Relaxed surfaces of SrCo4Si2 (P4/nmm)

Miller indices refer to the conventional cell with roughly a = 3.9 Å, c = 14.3 Å. A slab's termination, or an adsorbate's site, needn't be the most stable one. Unless it was free, the lattice is the bulk crystal's, which may come from another functional.

A (001) slab (16 Co, 8 Si and 4 Sr atoms), relaxed in r2SCAN:
28
Lattice="3.9454 0 0 0 3.9454 0 0 0 40.3472" pbc="T T F"
Sr 2.959 2.959 7.762
Si 0.986 0.986 9.129
Co 2.959 0.986 10.345
Co 0.986 2.959 10.345
Si 2.959 2.959 11.616
Co 0.986 0.986 11.689
Co 2.959 0.986 13.048
Co 0.986 2.959 13.048
Co 2.959 2.959 14.403
Si 0.986 0.986 14.477
Co 2.959 0.986 15.747
Co 0.986 2.959 15.747
Si 2.959 2.959 16.941
Sr 0.986 0.986 18.388
Sr 2.959 2.959 21.959
Si 0.986 0.986 23.406
Co 2.959 0.986 24.6
Co 0.986 2.959 24.6
Co 0.986 0.986 25.944
Si 2.959 2.959 25.87
Co 2.959 0.986 27.299
Co 0.986 2.959 27.299
Si 0.986 0.986 28.731
Co 2.959 2.959 28.657
Co 2.959 0.986 30.003
Co 0.986 2.959 30.003
Si 2.959 2.959 31.218
Sr 0.986 0.986 32.586

A (101) slab (48 Co, 24 Si and 12 Sr atoms), relaxed in r2SCAN with the first 36 atoms held:
84
Lattice="3.9454 0 0 0 29.5989 0 0 0 26.9824" pbc="T T F"
Co 2.959 1.29 11.36
Co 2.959 16.089 11.36
Si 2.959 9.206 11.503
Si 2.959 24.006 11.503
Si 0.986 2.438 11.677
Si 0.986 17.237 11.677
Co 0.986 10.354 11.82
Co 0.986 25.154 11.82
Co 2.959 11.656 12.18
Co 2.959 26.455 12.18
Co 0.986 12.959 12.541
Co 0.986 27.758 12.541
Si 2.959 14.341 12.923
Si 2.959 29.141 12.923
Sr 0.986 7.285 13.018
Sr 0.986 22.084 13.018
Co 0.986 0.764 13.261
Co 0.986 15.563 13.261
Co 2.959 9.828 13.721
Co 2.959 24.628 13.721
Sr 2.959 3.308 13.965
Sr 2.959 18.107 13.965
Si 0.986 11.05 14.059
Si 0.986 25.85 14.059
Co 2.959 12.433 14.442
Co 2.959 27.232 14.442
Co 0.986 13.736 14.802
Co 0.986 28.536 14.802
Co 2.959 0.238 15.162
Co 2.959 15.037 15.162
Si 2.959 8.155 15.305
Si 2.959 22.954 15.305
Si 0.986 1.386 15.48
Si 0.986 16.185 15.48
Co 0.986 9.303 15.623
Co 0.986 24.102 15.623
Si 2.959 10.574 7.588
Si 2.959 25.374 7.588
Co 0.986 11.522 8.076
Co 0.986 26.322 8.076
Co 2.959 12.815 8.429
Co 2.959 27.614 8.429
Co 0.986 13.964 8.823
Co 0.986 28.764 8.823
Si 2.959 0.522 9.087
Sr 0.986 8.559 9.063
Si 2.959 15.322 9.087
Sr 0.986 23.358 9.063
Co 0.986 1.666 9.508
Co 0.986 16.466 9.508
Sr 2.959 4.067 9.797
Sr 2.959 18.867 9.797
Co 2.959 10.916 9.917
Co 2.959 25.715 9.917
Si 0.986 12.103 10.288
Si 0.986 26.902 10.288
Co 2.959 13.499 10.694
Co 2.959 28.298 10.694
Co 0.986 14.772 11.024
Co 0.986 29.571 11.024
Co 2.959 10.62 15.958
Co 2.959 25.419 15.958
Co 0.986 11.893 16.289
Co 0.986 26.693 16.289
Si 2.959 13.289 16.694
Si 2.959 28.089 16.694
Co 0.986 14.476 17.065
Co 0.986 29.276 17.065
Sr 0.986 6.525 17.185
Sr 0.986 21.324 17.185
Co 2.959 8.926 17.474
Co 2.959 23.726 17.474
Sr 2.959 2.033 17.919
Si 0.986 10.07 17.895
Sr 2.959 16.833 17.919
Si 0.986 24.869 17.895
Co 2.959 11.427 18.16
Co 2.959 26.227 18.16
Co 0.986 12.577 18.554
Co 0.986 27.377 18.554
Co 2.959 13.87 18.906
Co 2.959 28.669 18.906
Si 0.986 0.018 19.394
Si 0.986 14.818 19.394

A (100) slab (48 Co, 24 Si and 12 Sr atoms), relaxed in r2SCAN with the first 28 atoms held:
84
Lattice="3.9454 0 0 0 28.5277 0 0 0 25.2635" pbc="T T F"
Co 2.959 0 11.645
Si 0.986 1.434 11.645
Co 2.959 2.702 11.645
Sr 0.986 5.342 11.645
Si 0.986 10.37 11.645
Co 2.959 11.562 11.645
Co 0.986 12.912 11.645
Co 2.959 14.264 11.645
Si 0.986 15.698 11.645
Co 2.959 16.966 11.645
Sr 0.986 19.606 11.645
Si 0.986 24.634 11.645
Co 2.959 25.826 11.645
Co 0.986 27.176 11.645
Co 0.986 0 13.618
Co 2.959 1.352 13.618
Co 0.986 2.702 13.618
Si 2.959 3.893 13.618
Sr 2.959 8.922 13.618
Co 0.986 11.562 13.618
Si 2.959 12.829 13.618
Co 0.986 14.264 13.618
Co 2.959 15.616 13.618
Co 0.986 16.966 13.618
Si 2.959 18.157 13.618
Sr 2.959 23.186 13.618
Co 0.986 25.826 13.618
Si 2.959 27.093 13.618
Sr 0.986 4.825 7.337
Sr 0.986 19.089 7.337
Si 0.986 10.595 7.545
Si 0.986 24.859 7.545
Si 0.986 1.32 7.674
Co 2.959 11.651 7.741
Co 0.986 12.992 7.724
Si 0.986 15.584 7.674
Co 2.959 25.915 7.741
Co 0.986 27.256 7.724
Co 2.959 2.544 7.762
Co 2.959 14.215 7.801
Co 2.959 16.808 7.762
Co 2.959 28.478 7.801
Sr 2.959 9.01 9.509
Sr 2.959 23.274 9.509
Si 2.959 3.929 9.609
Si 2.959 18.193 9.609
Co 0.986 0.018 9.716
Co 2.959 1.35 9.702
Co 0.986 2.68 9.653
Co 0.986 11.584 9.669
Si 2.959 12.827 9.708
Co 0.986 14.282 9.716
Co 2.959 15.614 9.702
Co 0.986 16.944 9.653
Co 0.986 25.848 9.669
Si 2.959 27.091 9.708
Co 2.959 14.246 15.547
Co 2.959 28.51 15.547
Si 0.986 1.436 15.555
Co 2.959 2.68 15.595
Co 2.959 11.584 15.61
Co 0.986 12.914 15.561
Si 0.986 15.7 15.555
Co 2.959 16.944 15.595
Co 2.959 25.848 15.61
Co 0.986 27.178 15.561
Si 0.986 10.334 15.654
Si 0.986 24.598 15.654
Sr 0.986 5.254 15.754
Sr 0.986 19.518 15.754
Co 0.986 0.049 17.463
Co 2.959 1.272 17.54
Co 0.986 2.613 17.522
Co 0.986 11.72 17.501
Co 0.986 14.313 17.463
Co 2.959 15.535 17.54
Co 0.986 16.877 17.522
Co 0.986 25.984 17.501
Si 2.959 12.944 17.589
Si 2.959 27.208 17.589
Si 2.959 3.669 17.719
Si 2.959 17.932 17.719
Sr 2.959 9.439 17.926
Sr 2.959 23.703 17.926

A (203) slab (48 Co, 24 Si and 12 Sr atoms), relaxed in r2SCAN with the first 42 atoms held:
84
Lattice="3.9454 0 0 0 30.8857 0 0 0 29.3166" pbc="T T F"
Co 2.959 0.606 12.05
Co 0.986 16.049 12.05
Si 0.986 11.472 12.287
Co 2.959 26.991 12.318
Si 0.986 1.706 12.506
Sr 0.986 22.55 12.611
Co 2.959 12.797 12.836
Co 0.986 28.24 12.836
Sr 2.959 18.487 13.061
Si 2.959 8.445 13.166
Co 0.986 14.046 13.354
Si 2.959 29.565 13.386
Co 0.986 9.545 13.623
Co 2.959 24.988 13.623
Co 2.959 15.293 13.872
Co 0.986 30.736 13.872
Co 2.959 10.792 14.14
Si 0.986 26.159 14.109
Si 0.986 16.393 14.328
Sr 0.986 6.351 14.433
Co 0.986 12.041 14.658
Co 2.959 27.484 14.658
Sr 2.959 2.288 14.883
Si 2.959 23.132 14.988
Si 2.959 13.366 15.208
Co 0.986 28.733 15.177
Co 2.959 8.789 15.445
Co 0.986 24.232 15.445
Co 0.986 14.537 15.694
Co 2.959 29.98 15.694
Si 0.986 9.96 15.931
Co 2.959 25.479 15.962
Si 0.986 0.194 16.15
Sr 0.986 21.038 16.255
Co 2.959 11.285 16.48
Co 0.986 26.728 16.48
Sr 2.959 16.975 16.705
Si 2.959 6.933 16.81
Co 0.986 12.534 16.999
Si 2.959 28.053 17.03
Co 0.986 8.033 17.267
Co 2.959 23.476 17.267
Si 2.959 26.495 7.626
Co 0.986 27.384 8.222
Co 2.959 28.619 8.733
Sr 0.986 24.353 8.86
Co 0.986 29.706 9.273
Si 2.959 10.307 9.442
Si 2.959 0.132 9.702
Co 0.986 11.193 10.031
Co 2.959 26.554 9.977
Co 0.986 1.217 10.262
Co 2.959 12.44 10.53
Si 0.986 27.676 10.495
Sr 0.986 8.122 10.659
Sr 2.959 3.567 10.865
Co 0.986 13.549 11.084
Co 2.959 29.007 11.07
Si 2.959 24.64 11.294
Si 2.959 14.866 11.538
Co 0.986 30.229 11.554
Co 2.959 10.345 11.792
Co 0.986 25.749 11.791
Co 2.959 13.775 17.525
Co 0.986 29.179 17.524
Co 2.959 9.295 17.762
Si 0.986 24.659 17.779
Si 0.986 14.885 18.022
Co 0.986 10.518 18.246
Co 2.959 25.976 18.232
Sr 0.986 5.072 18.453
Sr 2.959 0.517 18.658
Si 2.959 11.849 18.822
Co 0.986 27.085 18.787
Co 2.959 7.422 19.054
Co 0.986 12.971 19.34
Co 2.959 28.331 19.285
Si 0.986 8.507 19.614
Si 0.986 29.218 19.875
Co 2.959 9.819 20.044
Sr 2.959 15.173 20.456
Co 0.986 10.906 20.584
Co 2.959 12.141 21.094
Si 0.986 13.03 21.69

A (201) slab (48 Co, 24 Si and 12 Sr atoms), relaxed in r2SCAN with the first 34 atoms held:
84
Lattice="3.9454 0 0 0 28.7993 0 0 0 28.1913" pbc="T T F"
Si 0.986 26.162 11.945
Co 2.959 11.844 11.956
Co 0.986 13.183 12.142
Co 2.959 27.583 12.142
Co 0.986 0.123 12.327
Si 2.959 14.604 12.338
Co 2.959 1.461 12.512
Co 0.986 15.86 12.512
Si 0.986 2.641 12.675
Sr 2.959 18.475 12.873
Sr 0.986 7.622 13.364
Si 2.959 23.456 13.562
Co 2.959 10.236 13.725
Co 0.986 24.636 13.725
Si 0.986 11.492 13.899
Co 2.959 25.973 13.91
Co 2.959 12.913 14.096
Co 0.986 27.313 14.096
Co 0.986 14.253 14.281
Si 2.959 28.734 14.292
Co 0.986 1.19 14.466
Co 2.959 15.59 14.466
Si 0.986 16.77 14.629
Sr 2.959 3.805 14.827
Sr 0.986 21.751 15.318
Si 2.959 8.786 15.516
Co 0.986 9.966 15.68
Co 2.959 24.366 15.68
Co 2.959 11.304 15.865
Si 0.986 25.622 15.853
Co 0.986 12.643 16.05
Co 2.959 27.043 16.05
Si 2.959 14.064 16.246
Co 0.986 28.382 16.235
Si 2.959 10.194 7.523
Co 0.986 11.196 7.889
Co 2.959 12.519 8.069
Co 0.986 13.706 8.319
Si 2.959 15.073 8.391
Sr 2.959 18.574 8.548
Co 0.986 16.263 8.655
Sr 0.986 8.379 9.242
Si 2.959 24.234 9.526
Co 2.959 10.842 9.785
Co 0.986 25.259 9.848
Si 0.986 12.056 10.015
Co 2.959 26.595 10.006
Co 2.959 13.487 10.235
Si 2.959 0.393 10.348
Co 0.986 27.806 10.252
Co 0.986 14.801 10.405
Co 2.959 16.129 10.543
Co 0.986 1.597 10.614
Sr 2.959 4.028 10.615
Si 0.986 17.369 10.674
Sr 0.986 22.404 11.26
Si 2.959 9.359 11.553
Co 0.986 10.51 11.754
Co 2.959 24.931 11.762
Co 2.959 0.917 16.437
Co 0.986 15.295 16.429
Si 0.986 2.068 16.639
Sr 2.959 17.822 16.931
Si 2.959 22.857 17.517
Sr 0.986 7.398 17.575
Co 2.959 9.83 17.577
Co 0.986 24.097 17.648
Si 0.986 11.034 17.843
Co 2.959 25.425 17.786
Co 2.959 12.42 17.939
Co 0.986 26.739 17.957
Co 0.986 13.63 18.186
Si 2.959 28.17 18.176
Co 2.959 14.966 18.343
Co 0.986 0.585 18.406
Si 0.986 15.992 18.665
Sr 2.959 3.048 18.95
Co 2.959 23.964 19.536
Sr 0.986 21.653 19.643
Si 0.986 25.154 19.801
Co 2.959 26.52 19.872
Co 0.986 27.707 20.123
Co 2.959 0.231 20.302
Si 0.986 1.233 20.668

A (201) slab (48 Co, 24 Si and 12 Sr atoms, net moment 0.3 μB), relaxed in r2SCAN with the first 30 atoms held:
84
Lattice="3.9454 0 0 0 28.7993 0 0 0 26.6341" pbc="T T F"
Sr 2.959 4.886 11.118
Sr 0.986 22.832 11.608
Si 2.959 9.867 11.807
Co 0.986 11.047 11.97
Co 2.959 25.447 11.97
Si 0.986 26.703 12.143
Co 2.959 12.385 12.155
Co 0.986 13.724 12.34
Co 2.959 28.124 12.34
Co 0.986 0.664 12.525
Si 2.959 15.145 12.536
Co 2.959 2.001 12.71
Co 0.986 16.401 12.71
Si 0.986 3.181 12.873
Sr 2.959 19.015 13.072
Sr 0.986 8.162 13.562
Si 2.959 23.997 13.761
Co 2.959 10.777 13.924
Co 0.986 25.177 13.924
Si 0.986 12.033 14.098
Co 2.959 26.514 14.109
Co 2.959 13.454 14.294
Co 0.986 27.853 14.294
Si 2.959 0.475 14.491
Co 0.986 14.793 14.479
Co 0.986 1.731 14.664
Co 2.959 16.13 14.664
Si 0.986 17.31 14.827
Sr 2.959 4.345 15.026
Sr 0.986 22.292 15.516
Sr 0.986 23.972 7.391
Si 2.959 10.722 7.748
Co 0.986 11.72 8.11
Co 2.959 26.178 8.136
Si 0.986 27.401 8.227
Co 2.959 13.047 8.286
Co 0.986 14.238 8.53
Co 2.959 28.744 8.542
Co 0.986 1.175 8.645
Si 2.959 15.617 8.602
Sr 2.959 19.252 8.806
Co 2.959 2.513 8.88
Si 0.986 3.595 8.872
Co 0.986 16.818 8.863
Sr 0.986 8.903 9.465
Si 2.959 24.55 9.78
Co 2.959 11.358 10.011
Co 0.986 25.757 9.992
Si 0.986 12.583 10.226
Co 2.959 27.07 10.228
Co 2.959 14.023 10.439
Co 0.986 28.388 10.426
Si 2.959 1.025 10.622
Co 0.986 15.344 10.599
Co 2.959 16.669 10.748
Co 0.986 2.266 10.771
Si 0.986 17.923 10.883
Si 2.959 9.255 15.751
Co 0.986 10.508 15.886
Co 2.959 24.912 15.863
Co 2.959 11.834 16.035
Si 0.986 26.153 16.012
Co 0.986 13.155 16.195
Co 2.959 27.589 16.208
Co 0.986 0.108 16.406
Si 2.959 14.595 16.408
Co 2.959 1.421 16.642
Co 0.986 15.819 16.623
Si 0.986 2.628 16.854
Sr 2.959 18.274 17.169
Sr 0.986 7.925 17.828
Co 2.959 10.36 17.771
Si 2.959 23.583 17.762
Co 0.986 24.665 17.754
Si 0.986 11.56 18.032
Co 2.959 26.002 17.989
Co 2.959 12.94 18.104
Co 0.986 27.233 18.092
Co 0.986 14.131 18.348
Si 2.959 28.576 18.407
Co 0.986 1 18.498
Co 2.959 15.458 18.524
Si 0.986 16.456 18.886
Sr 2.959 3.206 19.243

A (111) slab (64 Co, 32 Si and 16 Sr atoms), relaxed in r2SCAN with the first 48 atoms held:
112
Lattice="5.5796 0 0 0 29.0683 0 0 0 27.3891" pbc="T T F"
Co 1.395 1.581 11.475
Co 4.185 1.581 11.475
Co 1.395 16.115 11.475
Co 4.185 16.115 11.475
Si 0 9.374 11.578
Si 2.79 23.909 11.578
Si 2.79 11.788 12.05
Co 0 11.868 12.066
Si 0 26.322 12.05
Co 2.79 26.402 12.066
Si 2.79 0.069 12.601
Co 2.79 14.522 12.585
Si 0 14.603 12.601
Co 0 29.057 12.585
Si 0 2.482 13.073
Si 2.79 17.016 13.073
Co 1.395 10.276 13.176
Co 4.185 10.276 13.176
Co 1.395 24.81 13.176
Co 4.185 24.81 13.176
Sr 2.79 3.904 13.351
Sr 0 18.438 13.351
Co 1.395 12.928 13.695
Co 4.185 12.928 13.695
Co 1.395 27.462 13.695
Co 4.185 27.462 13.695
Sr 0 7.418 14.038
Sr 2.79 21.952 14.038
Co 1.395 1.045 14.213
Co 4.185 1.045 14.213
Co 1.395 15.58 14.213
Co 4.185 15.58 14.213
Si 2.79 8.839 14.316
Si 0 23.373 14.316
Si 0 11.252 14.788
Co 2.79 11.333 14.804
Si 2.79 25.786 14.788
Co 0 25.867 14.804
Co 0 13.987 15.323
Si 2.79 14.068 15.339
Co 2.79 28.521 15.323
Si 0 28.602 15.339
Si 2.79 1.947 15.811
Si 0 16.481 15.811
Co 1.395 9.74 15.914
Co 4.185 9.74 15.914
Co 1.395 24.274 15.914
Co 4.185 24.274 15.914
Co 1.533 26.199 7.654
Co 4.046 26.199 7.654
Sr 0 9.42 8.148
Co 1.398 28.568 8.215
Co 4.182 28.568 8.215
Sr 2.79 23.428 8.287
Co 1.249 1.906 8.621
Co 4.33 1.906 8.621
Si 0 24.732 8.702
Si 2.79 10.259 8.784
Co 2.79 12.632 9.213
Co 0 27.036 9.317
Si 2.79 26.938 9.444
Si 0 12.466 9.513
Co 0 14.972 9.693
Co 2.79 0.479 9.816
Si 0 0.505 9.969
Si 2.79 15.004 10.037
Si 2.79 2.846 10.145
Si 0 17.34 10.24
Sr 2.79 18.625 10.211
Sr 0 4.29 10.321
Co 1.403 10.886 10.433
Co 4.176 10.886 10.433
Co 1.395 25.37 10.43
Co 4.184 25.37 10.43
Co 1.398 27.994 11.023
Co 4.182 27.994 11.023
Co 1.393 13.466 11.055
Co 4.187 13.466 11.055
Sr 2.79 8.085 11.159
Sr 0 22.575 11.203
Sr 0 3.236 16.23
Sr 2.79 17.814 16.187
Co 1.397 26.923 16.334
Co 4.182 26.923 16.334
Co 1.392 12.395 16.366
Co 4.187 12.395 16.366
Co 1.386 0.435 16.956
Co 4.193 0.435 16.956
Co 1.395 15.019 16.959
Co 4.185 15.019 16.959
Sr 2.79 7.031 17.069
Si 2.79 23.05 17.149
Si 0 8.475 17.244
Sr 0 21.765 17.179
Si 2.79 10.816 17.42
Si 0 25.386 17.352
Co 0 10.842 17.574
Co 2.79 25.417 17.696
Si 0 13.451 17.945
Si 2.79 27.924 17.876
Co 2.79 13.354 18.072
Co 0 27.757 18.176
Si 0 1.062 18.606
Si 2.79 15.657 18.687
Co 1.541 9.415 18.768
Co 4.039 9.415 18.768
Sr 0 16.961 19.103
Sr 2.79 1.901 19.242
Co 1.392 11.821 19.174
Co 4.188 11.821 19.174
Co 1.256 14.19 19.735
Co 4.323 14.19 19.735

A (221) slab (64 Co, 32 Si and 16 Sr atoms), relaxed in r2SCAN with the first 44 atoms held:
112
Lattice="5.5796 0 0 2.7898 28.6638 0 0 0 26.1578" pbc="T T F"
Co 1.395 13.925 10.996
Co 4.185 13.925 10.996
Co 2.79 0.938 11.128
Si 5.58 1.02 11.136
Co 4.185 16.614 11.259
Co 6.975 16.614 11.259
Si 2.79 3.468 11.375
Sr 5.58 4.909 11.516
Sr 2.79 8.473 11.865
Si 5.58 9.914 12.006
Co 4.185 25.431 12.122
Co 6.975 25.431 12.122
Si 2.79 12.361 12.245
Co 5.58 12.443 12.253
Co 4.185 28.121 12.385
Co 6.975 28.121 12.385
Co 2.79 15.135 12.516
Si 5.58 15.216 12.524
Co 1.395 2.146 12.648
Co 4.185 2.146 12.648
Si 2.79 17.664 12.764
Sr 5.58 19.105 12.905
Sr 2.79 22.669 13.253
Si 5.58 24.11 13.394
Co 1.395 10.964 13.51
Co 4.185 10.964 13.51
Si 2.79 26.557 13.633
Co 5.58 26.639 13.641
Co 1.395 13.653 13.773
Co 4.185 13.653 13.773
Si 2.79 0.749 13.913
Co 5.58 0.667 13.905
Co 4.185 16.342 14.036
Co 6.975 16.342 14.036
Si 5.58 3.196 14.152
Sr 2.79 4.637 14.293
Sr 5.58 8.201 14.641
Si 2.79 9.642 14.782
Co 4.185 25.16 14.898
Co 6.975 25.16 14.898
Si 5.58 12.09 15.022
Co 2.79 12.172 15.03
Co 4.185 27.849 15.161
Co 6.975 27.849 15.161
Sr 2.79 24.147 7.167
Si 5.58 25.046 7.721
Co 1.252 11.762 7.885
Co 4.328 11.762 7.885
Co 5.58 27.449 7.93
Co 5.58 1.099 8.193
Co 1.394 14.199 8.203
Co 4.186 14.199 8.203
Si 2.79 27.3 8.244
Sr 2.79 4.749 8.382
Co 4.043 16.649 8.359
Co 7.116 16.649 8.359
Si 2.79 1.177 8.548
Si 5.58 3.505 8.512
Sr 5.58 8.985 8.853
Si 2.79 10.414 9.083
Co 4.207 25.838 9.309
Co 6.952 25.838 9.309
Co 2.79 12.778 9.433
Si 5.58 12.693 9.577
Co 5.58 15.357 9.687
Co 4.176 28.412 9.711
Co 6.983 28.412 9.711
Si 2.79 15.409 9.845
Si 5.58 17.734 9.8
Sr 2.79 19.186 9.828
Co 1.377 2.395 9.872
Co 4.203 2.395 9.872
Sr 5.58 23.093 10.302
Si 2.79 24.47 10.504
Co 1.4 11.246 10.728
Co 4.18 11.246 10.728
Co 2.79 26.913 10.9
Si 5.58 26.863 10.887
Si 2.79 14.911 15.27
Co 5.58 14.86 15.258
Co 1.4 1.864 15.429
Co 4.18 1.864 15.429
Si 5.58 17.304 15.654
Sr 2.79 18.68 15.855
Co 1.377 10.715 16.286
Co 4.202 10.715 16.286
Sr 5.58 22.587 16.33
Si 5.58 26.364 16.313
Co 1.386 13.362 16.447
Co 4.193 13.362 16.447
Si 2.79 24.04 16.358
Co 2.79 26.417 16.47
Si 5.58 0.417 16.581
Co 2.79 0.332 16.725
Co 4.162 15.936 16.849
Co 6.997 15.936 16.849
Si 2.79 2.696 17.075
Sr 5.58 4.125 17.305
Si 5.58 9.605 17.646
Si 2.79 11.933 17.61
Sr 2.79 8.361 17.776
Co 4.327 25.125 17.798
Co 6.833 25.125 17.798
Si 5.58 14.475 17.914
Co 5.58 12.011 17.964
Co 4.184 27.575 17.955
Co 6.975 27.575 17.955
Co 2.79 14.324 18.228
Co 1.252 1.348 18.273
Co 4.328 1.348 18.273
Si 2.79 16.727 18.436
Sr 5.58 17.631 18.988

A (223) slab (64 Co, 32 Si and 16 Sr atoms, net moment 0.4 μB), relaxed in r2SCAN with the first 50 atoms held:
112
Lattice="5.5796 0 0 2.7898 29.7301 0 0 0 28.3724" pbc="T T F"
Co 1.395 13.687 11.881
Co 4.185 13.687 11.881
Sr 5.58 19.205 12.046
Si 2.79 9.558 12.123
Co 2.79 0.119 12.261
Si 5.58 0.198 12.285
Co 4.185 25.566 12.459
Co 6.975 25.566 12.459
Co 4.185 16.28 12.641
Co 6.975 16.28 12.641
Si 5.58 11.918 12.815
Co 2.79 11.997 12.839
Si 2.79 2.558 12.977
Sr 2.79 22.641 13.054
Co 4.185 28.159 13.219
Co 6.975 28.159 13.219
Sr 5.58 3.948 13.384
Si 5.58 24.031 13.462
Co 5.58 14.592 13.6
Si 2.79 14.671 13.623
Co 1.395 10.309 13.797
Co 4.185 10.309 13.797
Co 1.395 1.022 13.98
Co 4.185 1.022 13.98
Si 2.79 26.39 14.154
Co 5.58 26.469 14.177
Si 5.58 17.03 14.315
Sr 2.79 7.383 14.392
Co 1.395 12.902 14.558
Co 4.185 12.902 14.558
Sr 2.79 18.42 14.723
Si 5.58 8.773 14.8
Co 2.79 29.064 14.938
Si 5.58 29.143 14.962
Co 4.185 24.781 15.136
Co 6.975 24.781 15.136
Co 4.185 15.495 15.318
Co 6.975 15.495 15.318
Si 2.79 11.133 15.492
Co 5.58 11.211 15.516
Si 5.58 1.772 15.654
Sr 5.58 21.856 15.731
Co 4.185 27.374 15.896
Co 6.975 27.374 15.896
Sr 2.79 3.162 16.061
Si 2.79 23.245 16.139
Co 2.79 13.806 16.277
Si 5.58 13.885 16.3
Co 1.395 9.523 16.474
Co 4.185 9.523 16.474
Sr 2.79 25.423 7.271
Si 5.58 26.01 8.06
Sr 2.79 9.854 8.74
Co 5.58 28.334 8.711
Si 2.79 28.155 8.986
Co 5.58 0.845 9.417
Si 5.58 10.657 9.426
Si 2.79 0.84 9.771
Co 4.205 26.506 9.766
Co 6.954 26.506 9.766
Co 5.58 12.978 10.012
Si 5.58 3.145 10.185
Sr 5.58 23.661 10.238
Sr 2.79 4.412 10.285
Si 2.79 12.804 10.305
Co 4.175 28.95 10.649
Co 6.984 28.95 10.649
Si 2.79 24.924 10.68
Co 2.79 15.374 10.751
Co 1.386 11.157 11.121
Co 4.194 11.157 11.121
Si 5.58 15.329 11.093
Co 1.379 1.791 11.302
Co 4.2 1.791 11.302
Co 2.79 27.245 11.531
Si 5.58 27.205 11.513
Sr 5.58 8.281 11.582
Si 2.79 17.673 11.594
Co 1.391 0.228 16.656
Co 4.189 0.228 16.656
Si 5.58 25.715 16.731
Co 2.79 25.64 16.95
Si 2.79 16.222 17.055
Co 1.399 12.118 17.17
Co 4.181 12.118 17.17
Sr 5.58 6.713 17.35
Sr 5.58 17.458 17.463
Si 2.79 28.298 17.54
Co 5.58 28.262 17.632
Si 2.79 8.127 17.669
Co 4.336 24.1 17.778
Co 6.823 24.1 17.778
Co 1.393 14.647 18.021
Co 4.187 14.647 18.021
Si 5.58 10.447 18.072
Co 2.79 10.454 18.226
Si 2.79 0.751 18.429
Co 4.258 26.577 18.502
Co 6.902 26.577 18.502
Si 2.79 12.998 18.862
Sr 5.58 1.985 18.964
Co 5.58 12.891 18.971
Co 1.251 8.92 19.277
Co 4.329 8.92 19.277
Co 4.055 28.891 19.367
Co 7.104 28.891 19.367
Si 5.58 15.13 19.803
Co 1.399 11.265 19.922
Co 4.181 11.265 19.922
Sr 2.79 16.349 20.343
Co 1.532 13.568 20.715
Co 4.048 13.568 20.715
